Relaxed structures from a DFT study of an O vacancy near the interface of amorphous Al2O3 on amorphous InGaZn4O7

They can include metastable forms and reference structures, such as a clean host or a free molecule. Learned potentials proposed many of the starting structures, and made any amorphous part.

A periodic cell (Al104Ga22In22O309Zn88), relaxed in HSE06:
545
Lattice="11 11 0 -11 11 0 0 0 25.5228" pbc="T T T"
Zn 3.571 4.388 0.023
Al -7.388 12.343 0.035
Al 3.618 12.347 0.036
Zn 3.575 15.388 0.038
O -5.474 14.896 0.149
Zn 0.551 1.338 0.176
O -2.438 7.768 0.161
Zn 0.559 12.345 0.187
O 5.522 14.884 0.162
O -2.432 18.766 0.166
Al -0.306 4.586 0.32
Al -0.309 15.595 0.326
Zn 2.255 17.965 0.339
Zn 2.24 6.975 0.359
Zn -0.481 7.909 0.412
Zn -5.909 8.636 0.359
Zn 5.089 8.642 0.359
Zn -0.475 18.911 0.427
Ga -4.358 11.509 0.475
Ga 6.646 11.501 0.492
O -3.992 9.742 0.557
O 7.006 9.732 0.558
In -3.421 5.831 0.656
In -3.42 16.83 0.65
O -7.799 8.837 0.759
O 3.201 8.844 0.767
O 3.002 5.61 1.413
O -4.985 7.209 1.412
O 6.013 7.202 1.399
Zn -2.38 13.294 1.403
Zn 8.62 13.298 1.409
O 3.002 16.616 1.42
O -7.039 12.866 1.687
O 3.962 12.862 1.693
O -0.564 1.557 1.821
O -0.568 12.557 1.825
O -3.222 14.983 2.047
O -3.224 3.984 2.055
O -0.122 4.479 2.102
O 0.875 7.603 2.086
In -3.248 8.46 2.096
In 7.749 8.454 2.098
O -4.13 12.363 2.087
O 6.872 12.362 2.098
O -0.13 15.488 2.11
O 0.868 18.608 2.092
In -5.272 14.201 2.252
In 5.725 14.198 2.26
Zn 4.467 6.525 2.367
Zn 4.468 17.527 2.375
O -2.34 6.591 2.54
O -2.349 17.588 2.542
Zn 1.37 5.701 2.564
Zn -8.63 8.902 2.599
Zn 2.371 8.905 2.608
Zn 1.367 16.71 2.564
Zn -0.276 10.901 2.798
Zn 10.719 10.901 2.791
O -1.459 9.362 2.94
O -1.461 20.362 2.94
O -9.316 10.686 3.043
O 1.685 10.687 3.042
Ga -7.94 11.966 3.045
Ga 3.059 11.965 3.05
Zn 0.338 2.799 3.148
Zn 0.337 13.803 3.149
O 4.879 4.878 3.298
O 4.876 15.878 3.304
Zn -0.504 7.698 3.53
Zn -0.505 18.701 3.538
In -2.059 4.83 3.632
O -7.202 7.918 3.615
O 3.801 7.914 3.614
O -4.04 9.582 3.624
O 6.959 9.581 3.625
In -2.059 15.828 3.629
O 2.183 2.452 3.79
O -6.595 11.021 3.841
O 4.405 11.019 3.845
Zn -4.689 11.647 3.844
O 2.182 13.454 3.791
Zn 6.311 11.646 3.852
O 1.964 5.464 4.439
Zn -5.704 8.937 4.436
Zn 5.294 8.939 4.439
O -5.443 13.547 4.35
O 5.557 13.546 4.357
O 1.961 16.468 4.441
In 3.446 3.862 4.625
Ga -2.36 10.005 4.585
Ga 8.64 10.005 4.585
In 3.44 14.865 4.632
O -0.785 3.405 4.677
O -0.786 14.404 4.68
Zn -5.239 5.713 4.834
O -0.726 11.156 4.784
O 10.273 11.159 4.78
Zn -5.238 16.715 4.829
O 0.926 8.378 4.86
O 0.925 19.383 4.866
O -1.034 6.307 5.015
O -1.036 17.308 5.014
Zn 2.613 7.316 5.074
Zn 2.612 18.32 5.076
Zn -9.976 10.329 5.175
Zn 1.016 10.322 5.2
O -3.414 5.019 5.279
O -3.329 11.419 5.349
O -3.415 16.016 5.276
O 7.671 11.416 5.355
O -4.655 7.366 5.558
O 6.347 7.366 5.558
In 0.391 4.834 5.732
Zn -6.744 11.463 5.73
Zn 4.26 11.467 5.732
In 0.389 15.835 5.733
O -2.076 8.624 5.769
O -2.075 19.624 5.769
Ga -2.879 6.862 5.904
Zn -1.582 12.534 5.939
Zn 9.416 12.532 5.942
Ga -2.876 17.86 5.902
O -6.358 15.639 6.079
O 4.642 15.637 6.085
O -5.906 9.739 6.194
O 5.091 9.738 6.197
O -8.597 11.22 6.21
O 2.408 11.225 6.211
In -4.552 14.217 6.179
In 6.448 14.218 6.184
In -0.259 7.935 6.589
In -0.259 18.94 6.593
O 1.801 3.586 6.678
O 1.804 14.587 6.676
O 3.243 7.729 6.849
Zn -4.367 10.806 6.909
Zn 6.632 10.804 6.915
O 3.243 18.731 6.85
Zn 1.516 1.661 7.038
O -5.63 12.457 7.018
O 5.373 12.457 7.023
Zn 1.517 12.664 7.038
O -2.814 13.452 7.144
O 8.188 13.454 7.147
Zn -5.683 8.132 7.231
Zn 5.321 8.129 7.232
O 0.559 6.162 7.418
O 0.559 17.163 7.417
O 0.735 9.467 7.486
Zn -8.246 9.586 7.462
Zn 2.764 9.588 7.458
O 0.734 20.458 7.509
O -0.302 1.469 7.603
O -0.3 12.469 7.602
O -2.266 6.911 7.726
O -2.267 17.909 7.724
Zn 4.686 5.117 7.969
Zn 4.687 16.12 7.973
Zn 2.324 6.79 8.241
O -4.744 15.044 8.186
O 6.259 15.047 8.19
Zn 2.323 17.79 8.242
Ga 1.972 3.836 8.531
O -5.396 6.761 8.539
O 5.602 6.757 8.54
O -4.23 9.66 8.455
O 6.769 9.654 8.457
Ga 1.973 14.837 8.531
Zn -1.296 2.861 8.555
Zn -6.763 12.183 8.58
Zn 4.24 12.184 8.585
Zn -1.298 13.86 8.552
Zn 0.041 10.829 8.653
Zn 0.036 21.831 8.655
Zn -3.685 5.634 8.835
Zn -4.008 13.369 8.804
Zn 6.997 13.374 8.81
Zn -3.688 16.631 8.832
O -7.165 10.302 8.926
O 3.839 10.301 8.928
O -8.443 13.12 8.897
O 2.561 13.123 8.9
Zn -0.746 5.723 8.963
Zn -0.749 16.723 8.96
O 3.118 5.124 9.114
In -2.67 8.519 9.133
In 8.332 8.514 9.135
O 3.118 16.124 9.116
O -2.211 15.471 9.347
O 0.401 4.014 9.431
O -2.207 4.471 9.35
O 0.398 15.013 9.424
O -1.491 10.126 9.706
O 9.503 10.126 9.707
O 2.366 7.738 9.864
O -5.317 12.408 9.937
O 5.69 12.408 9.939
O 2.368 18.738 9.865
Zn -5.291 10.247 10.099
Zn 5.709 10.243 10.101
O -2.441 13.045 10.079
O 8.564 13.045 10.088
O -0.537 7.122 10.281
O -9.826 10.967 10.261
O 1.18 10.964 10.26
O -0.538 18.121 10.278
O -3.454 7.1 10.414
Zn -5.465 7.281 10.403
Zn 5.537 7.275 10.405
O -3.454 18.096 10.415
In -8.147 9.614 10.696
In 2.856 9.612 10.698
Ga -2.429 11.376 10.829
Ga 8.565 11.373 10.832
In -8.855 12.691 10.983
In 2.151 12.69 10.985
Ga -2.57 3.681 11.117
Ga 1.101 7.263 11.075
Ga -2.579 14.678 11.112
Ga 1.1 18.262 11.073
Zn 3.477 5.103 11.237
O -6.231 8.848 11.246
O 4.77 8.842 11.248
Zn 3.48 16.102 11.238
Zn 0.41 4.402 11.396
Zn -0.208 9.973 11.407
O -3.821 10.4 11.383
O 7.174 10.397 11.39
Ga -5.6 13.471 11.401
Ga 5.41 13.469 11.405
O -4.396 14.89 11.371
O 6.612 14.89 11.37
Zn 0.408 15.4 11.389
Zn -0.213 20.969 11.402
O -7.301 14.179 11.489
O 3.71 14.179 11.498
Zn -2.01 6.963 11.734
Zn -2.009 17.957 11.732
O -7.522 11.315 11.831
O 3.487 11.314 11.828
O -1.402 15.93 11.849
O -1.397 4.935 11.854
O -6.046 6.145 11.95
O 4.952 6.141 11.952
O 1.203 19.814 12.048
O 1.716 5.769 12.062
O 1.206 8.814 12.052
O 1.715 16.766 12.053
O 0.732 2.657 12.164
O -1.197 11.434 12.171
O 9.795 11.424 12.178
O 0.737 13.658 12.161
O -1.586 8.657 12.66
O -1.59 19.65 12.657
Zn -4.525 5.298 12.789
Zn -4.532 16.291 12.798
O -2.527 2.64 12.908
O -2.539 13.629 12.892
Zn -6.262 7.854 12.986
Zn 4.741 7.85 12.987
Zn -3.247 9.59 13.035
Zn 7.757 9.586 13.041
Ga -0.804 1.969 13.128
O -5.379 12.641 13.145
O 5.637 12.632 13.145
Ga -0.805 12.979 13.131
Al -6.89 11.537 13.431
Al 4.124 11.535 13.428
O -2.996 6.242 13.621
O -3.003 17.231 13.628
Zn 0.031 8.584 13.702
Zn 0.03 19.59 13.699
Zn -1.328 5.289 13.806
Zn -1.334 16.278 13.799
O 3.019 7.54 13.891
O 3.011 18.536 13.886
Al 2.02 6.077 14.038
Al 2.009 17.071 14.032
O -4.651 8.34 14.11
O 6.341 8.313 14.131
Ga -3.879 13.414 14.121
Ga 7.123 13.423 14.129
Zn -6.679 14.246 14.114
Zn 4.316 14.252 14.1
Zn 1.568 2.704 14.161
O 2.751 4.441 14.246
O 0.238 6.677 14.245
Zn 1.572 13.688 14.155
O 2.732 15.429 14.232
O 0.221 17.673 14.214
O 4.236 9.989 14.349
O -7.816 12.665 14.301
O 3.193 12.661 14.297
O 6.191 15.067 14.349
O 0.195 1.254 14.435
O -0.434 3.754 14.406
O -6.77 9.991 14.353
O 0.201 12.243 14.425
O -0.467 14.723 14.395
O -4.802 15.063 14.369
O 7.223 10.625 14.631
O -3.785 10.656 14.617
O 1.247 9.631 14.857
O 1.247 20.636 14.856
Al -3.431 7.32 14.98
Al -8.139 8.918 14.955
Al 2.865 8.924 14.957
Al -3.421 18.311 14.988
Al -5.201 9.772 15.262
Al 5.794 9.758 15.268
Al -10.628 11.009 15.576
Al 0.372 11.005 15.572
O -3.192 12.899 15.776
O 7.801 12.88 15.783
O -1.95 18.836 15.842
O -1.962 7.83 15.854
O 4.378 5.701 16.029
O 1.844 6.019 15.996
O -1.284 10.424 15.968
O 9.725 10.421 15.985
Al -2.868 11.189 15.99
Al 8.134 11.172 16.003
O 4.336 16.689 16.014
O 1.801 16.997 15.975
Al 0.17 17.709 16.034
Al -0.221 3.792 16.123
Al 0.21 6.717 16.067
Al -0.247 14.776 16.112
Al 2.95 15.446 16.147
Al -5.093 15.762 16.089
Al 5.893 15.781 16.064
Al 2.976 4.453 16.159
O -4.212 6.388 16.226
O -6.409 14.245 16.191
O 4.597 14.247 16.171
O 1.509 3.272 16.274
O 1.487 14.261 16.264
O -4.109 17.351 16.287
O -0.875 5.434 16.607
O -7.817 8.398 16.597
O 3.19 8.417 16.602
O -5.669 11.165 16.569
O 5.336 11.164 16.568
O -0.925 16.421 16.553
O -4.614 8.915 16.707
O 6.346 8.889 16.714
O -3.595 4.167 16.976
Al -1.268 8.965 16.975
O -3.617 15.146 17.038
Al -1.269 19.96 16.99
O 0.335 8.195 17.08
O -10.101 11.565 17.074
O 0.903 11.551 17.073
Al -6.169 12.776 17.141
Al 4.844 12.785 17.121
O 0.326 19.172 17.058
O -1.149 2.903 17.25
O -1.154 13.889 17.263
Al 3.528 6.505 17.418
Al 3.521 17.488 17.418
Al 1.622 2.015 17.545
Al 1.616 13.01 17.539
Al -3.041 13.522 17.543
Al 7.97 13.544 17.529
Al -2.48 16.408 17.511
Al -2.428 5.354 17.557
O -3.26 11.047 17.738
O 7.744 10.973 17.739
Al -4.571 7.457 17.791
Al 6.432 7.481 17.828
Al 1.927 8.657 17.84
Al 1.905 19.616 17.821
O 3.077 4.747 17.94
O 3.284 12.538 17.943
O 3.065 15.73 17.931
Al -4.912 10.249 17.985
Al 6.08 10.25 17.988
O -7.725 12.513 17.96
O -4.838 13.321 18.229
O 6.176 13.342 18.212
O -5.972 6.562 18.441
O 5.047 6.559 18.449
O -3.211 6.592 18.559
O 2.437 7.208 18.638
O -3.152 17.679 18.596
O 2.416 18.178 18.629
O -1.524 9.445 18.67
O -1.523 20.367 18.699
O -8.847 9.995 18.835
O 2.217 10.042 18.844
O 1.096 2.958 18.934
O 1.094 13.955 18.931
Al -0.804 3.063 19.105
O -1.834 4.567 19.114
O -5.003 8.818 19.078
O 5.979 8.829 19.094
O -2.213 12.934 19.115
O 8.802 12.873 19.069
Al -0.803 14.115 19.106
O -1.784 15.664 19.093
Al -2.056 11.164 19.248
Al -7.715 11.287 19.241
O -5.945 11.104 19.328
O 5.084 11.14 19.328
Al 8.957 11.101 19.254
Al 3.326 11.349 19.253
Al 2.514 4.2 19.49
Al 2.513 15.191 19.487
Al -5.244 14.12 19.727
Al 5.739 14.101 19.725
Al -1.111 19.262 20.05
O -4.549 4.695 20.056
O 1.142 5.306 20.076
Al -5.811 5.933 20.082
Al 5.197 5.936 20.095
O 0.726 8.418 20.146
Al -1.002 8.516 20.062
O -7.043 14.138 20.1
O 3.942 14.108 20.101
O -4.521 15.717 20.053
O 1.135 16.289 20.08
Al -2.782 16.704 20.136
Al -2.822 5.63 20.153
O 0.659 19.334 20.153
Al 2.03 6.968 20.34
O -0.332 11.261 20.259
O 10.649 11.26 20.26
Al 2.004 17.959 20.333
Al -9.908 10.092 20.412
Al 1.175 10.153 20.421
O -1.676 7.008 20.463
O 3.575 5.592 20.646
Al -5.957 8.642 20.563
Al 5.038 8.651 20.58
O -3.254 10.822 20.551
O 7.747 10.813 20.558
O 3.573 16.571 20.637
O -8.604 11.382 20.764
O 2.438 11.431 20.788
O -0.471 3.03 20.942
Al -4.912 11.348 20.851
Al 6.102 11.353 20.864
O -0.469 14.04 20.944
O -7.69 8.331 20.966
O 3.312 8.341 20.986
O -5.097 13.073 21.141
O -5.145 7.158 21.189
O 5.851 7.167 21.201
O 5.897 13.075 21.152
Al 0.569 4.361 21.416
Al 0.587 15.352 21.431
O -1.487 9.198 21.641
O -1.49 20.175 21.612
Al -0.259 1.427 21.659
O -5.695 9.979 21.658
O 5.29 9.998 21.661
Al -0.256 12.435 21.663
Al -6.748 13.637 21.832
Al 4.244 13.641 21.847
O -2.499 16.593 21.941
O 2.188 3.758 22.033
O -2.629 5.555 22.021
O 2.205 14.754 22.048
O 1.839 6.644 22.141
O 1.843 17.631 22.138
Al -1.976 18.351 22.139
Al -1.975 7.303 22.186
Al -2.601 10.499 22.22
Al 8.414 10.489 22.211
O 0.933 21.051 22.346
O 0.941 10.087 22.354
Al 3.283 5.337 22.507
Al -8.662 11.303 22.544
O -1.768 12.136 22.513
O 9.234 12.133 22.521
Al 3.29 16.338 22.507
Al 2.343 11.328 22.578
Al -8.023 8.068 22.735
O -7.053 12.14 22.729
Al 2.981 8.068 22.752
O 3.952 12.155 22.771
O -6.285 15.079 22.812
O 4.718 15.085 22.82
O 1.067 1.606 22.92
O 1.061 12.626 22.931
O -0.215 4.822 22.951
O -3.368 7.936 23.006
O 7.635 7.924 23.015
O -4.167 11.339 22.986
O 6.838 11.325 22.991
O -0.186 15.799 22.976
Al -5.024 7.22 23.079
Al 5.973 7.226 23.085
O -6.786 6.832 23.159
O 4.213 6.824 23.171
Al -2.044 4.589 23.334
O -0.563 7.5 23.263
Al -2.023 15.618 23.321
O -0.569 18.485 23.252
Al -0.389 9.317 23.36
Al -5.938 10.571 23.371
Al 5.065 10.574 23.381
O -3.424 14.414 23.356
O 7.56 14.383 23.398
Al -0.384 20.296 23.36
O -7.751 9.851 23.471
O 3.251 9.852 23.482
Al -3.104 12.685 23.52
Al 7.899 12.661 23.54
Al 0.818 6.359 23.645
Al 0.821 17.361 23.644
Al 1.649 3.256 23.756
Al 1.643 14.275 23.774
O 8.968 9.942 23.874
O -2.04 9.956 23.884
Al -4.95 15.22 23.985
Al 6.046 15.219 24
O 2.277 5.084 24.078
O -5.246 8.874 24.08
O 5.752 8.872 24.078
O 2.288 16.095 24.088
O -4.463 5.882 24.212
O 1.937 7.871 24.216
O -4.434 16.873 24.177
O 1.936 18.873 24.204
Al -3.302 8.897 24.543
Al 7.706 8.891 24.543
O -7.982 13.728 24.748
O 3.009 13.736 24.765
Al -8.883 9.573 24.991
Al 2.117 9.575 24.996
O 0.392 3.162 25.078
O -1.92 4.747 25.115
O 0.296 9.542 25.07
O -5.96 11.418 25.064
O 5.046 11.413 25.078
O 0.395 14.169 25.102
O -1.917 15.761 25.104
O 0.297 20.537 25.069
O -3.004 12.508 25.246
O 8.018 12.474 25.264
O 0.346 6.156 25.41
O 0.352 17.161 25.414
O -8.829 11.316 25.513
O 2.173 11.321 25.503
